Relaxed surfaces of IrPt3Sn4 (P-3m1)

Miller indices refer to the conventional cell with roughly a = 4.1 Å, c = 10.9 Å. A slab's termination, or an adsorbate's site, needn't be the most stable one. Unless it was free, the lattice is the bulk crystal's, which may come from another functional.

A (10-10) slab (3 Ir, 9 Pt and 12 Sn atoms), relaxed in r2SCAN:
24
Lattice="4.1 0 0 0 11.0289 0 0 0 23.7887" pbc="T T F"
Sn 0 4.099 7.235
Sn 0 9.705 7.387
Ir 2.05 0.018 8.379
Pt 2.05 2.721 8.41
Pt 2.05 5.492 8.404
Pt 2.05 8.233 8.382
Sn 0 1.332 9.547
Sn 0 6.87 9.497
Sn 2.05 4.114 10.717
Sn 2.05 9.735 10.675
Ir 0 0 11.894
Pt 0 2.749 11.938
Pt 0 5.514 11.894
Pt 0 8.28 11.851
Sn 2.05 1.294 13.114
Sn 2.05 6.915 13.072
Sn 0 9.697 14.241
Sn 0 4.158 14.291
Pt 2.05 2.796 15.407
Pt 2.05 5.537 15.384
Pt 2.05 8.308 15.379
Ir 2.05 11.011 15.41
Sn 0 1.324 16.402
Sn 0 6.93 16.553

A (10-11) slab (8 Ir, 24 Pt and 32 Sn atoms), relaxed in r2SCAN:
64
Lattice="8.2001 0 0 2.05 11.5864 0 0 0 27.8396" pbc="T T F"
Pt 8.201 5.17 7.535
Sn 2.051 9.515 7.567
Sn 6.148 9.525 7.592
Pt 4.102 7.808 8.137
Pt 8.198 7.833 8.072
Sn 2.126 6.155 8.672
Sn 6.073 6.151 8.669
Sn 8.205 3.029 8.928
Ir 4.093 10.496 8.927
Ir 8.205 10.509 8.91
Sn 4.097 3.043 8.99
Pt 2.034 1.466 9.765
Pt 6.167 1.481 9.762
Sn 2.042 11.372 10.433
Sn 6.158 11.399 10.42
Pt 2.074 4.135 10.523
Pt 6.125 4.141 10.521
Sn 4.097 8.55 10.75
Sn 8.201 8.529 10.699
Pt 2.041 6.779 11.354
Pt 6.156 6.782 11.353
Sn 8.199 5.084 12.043
Sn 4.099 5.125 12.059
Ir 6.164 9.404 12.245
Ir 2.034 9.392 12.26
Sn 2.047 2.118 12.373
Sn 6.153 2.12 12.371
Pt 4.101 0.449 13.107
Pt 8.199 0.445 13.1
Sn 4.103 10.317 13.764
Sn 8.197 10.319 13.782
Pt 4.101 3.081 13.905
Pt 8.199 3.065 13.935
Sn 2.047 7.415 14.075
Sn 6.153 7.413 14.058
Pt 4.101 5.7 14.739
Pt 8.199 5.696 14.733
Sn 2.053 4.028 15.467
Sn 6.147 4.026 15.469
Ir 4.116 8.34 15.58
Ir 8.186 8.328 15.595
Sn 8.201 1.021 15.781
Sn 4.101 1.062 15.797
Pt 8.194 10.95 16.487
Pt 4.109 10.953 16.486
Sn 2.053 9.182 17.09
Sn 6.149 9.203 17.141
Pt 2.026 2.011 17.317
Pt 6.176 2.005 17.319
Sn 8.192 6.333 17.42
Sn 4.108 6.36 17.407
Pt 2.066 4.68 18.074
Pt 6.133 4.665 18.078
Sn 8.203 3.102 18.849
Sn 4.095 3.117 18.912
Ir 2.057 7.236 18.913
Ir 6.145 7.223 18.929
Sn 4.024 11.577 19.168
Sn 8.277 11.581 19.17
Pt 2.048 9.924 19.703
Pt 6.152 9.899 19.767
Sn 8.202 8.207 20.248
Pt 4.1 0.975 20.305
Sn 4.099 8.217 20.273

A (01-11) slab (4 Ir, 12 Pt and 16 Sn atoms), relaxed in r2SCAN with the first 12 atoms held:
32
Lattice="4.1 0 0 -2.05 11.5864 0 0 0 27.6924" pbc="T T F"
Sn 2.05 9.117 11.937
Pt 0 4.798 12.084
Sn 2.05 0.567 12.203
Ir 0 2.176 12.929
Sn 2.05 3.786 13.654
Pt 2.05 11.141 13.773
Sn 0 6.822 13.92
Pt 2.05 8.514 14.618
Sn 0 10.205 15.317
Pt 2.05 5.886 15.464
Sn 0 1.655 15.583
Ir 2.05 3.264 16.308
Sn 0.001 4.666 7.302
Pt 2.051 6.397 7.996
Sn 0.001 7.994 8.529
Pt 2.051 3.695 8.767
Sn 2.051 11.188 8.947
Ir 2.051 1.13 9.608
Sn 0 2.726 10.288
Pt 0 10.018 10.325
Sn 2.05 5.751 10.567
Pt 0 7.435 11.26
Sn 0 4.877 17.034
Pt 2.05 0.633 17.103
Sn 2.049 7.947 17.298
Pt -0.001 9.606 17.945
Sn 2.049 11.202 18.737
Pt -0.001 7.015 18.765
Sn 2.049 2.705 18.926
Ir -0.001 4.355 19.637
Pt -0.001 1.727 20.224
Sn 2.049 5.918 20.173

A (11-20) slab (5 Ir, 15 Pt and 20 Sn atoms), relaxed in r2SCAN:
40
Lattice="7.1015 0 0 0 11.0289 0 0 0 22.5201" pbc="T T F"
Sn 4.799 4.125 7.119
Sn 2.302 6.904 7.119
Sn 2.265 1.334 7.214
Sn 4.836 9.695 7.214
Ir 0 0 7.301
Pt 7.079 2.75 7.307
Pt 0 5.514 7.294
Pt 0.023 8.279 7.307
Ir 3.551 0 9.182
Sn 5.918 1.311 9.221
Pt 3.566 2.757 9.191
Sn 1.194 4.136 9.206
Pt 3.551 5.514 9.164
Sn 5.907 6.893 9.206
Pt 3.536 8.272 9.191
Sn 1.183 9.718 9.221
Ir 0 0 11.26
Sn 2.389 1.306 11.26
Pt 0.022 2.753 11.26
Sn 4.724 4.133 11.26
Pt 0 5.514 11.26
Sn 2.378 6.896 11.26
Pt 7.079 8.276 11.26
Sn 4.713 9.723 11.26
Ir 3.551 0 13.338
Sn 5.918 1.311 13.299
Pt 3.566 2.757 13.329
Sn 1.194 4.136 13.314
Sn 5.907 6.893 13.314
Pt 3.536 8.272 13.329
Sn 1.183 9.718 13.299
Pt 3.551 5.514 13.356
Ir 0 0 15.219
Pt 7.079 2.75 15.213
Pt 0 5.514 15.226
Pt 0.023 8.279 15.213
Sn 2.265 1.334 15.306
Sn 4.836 9.695 15.306
Sn 4.799 4.125 15.401
Sn 2.302 6.904 15.401
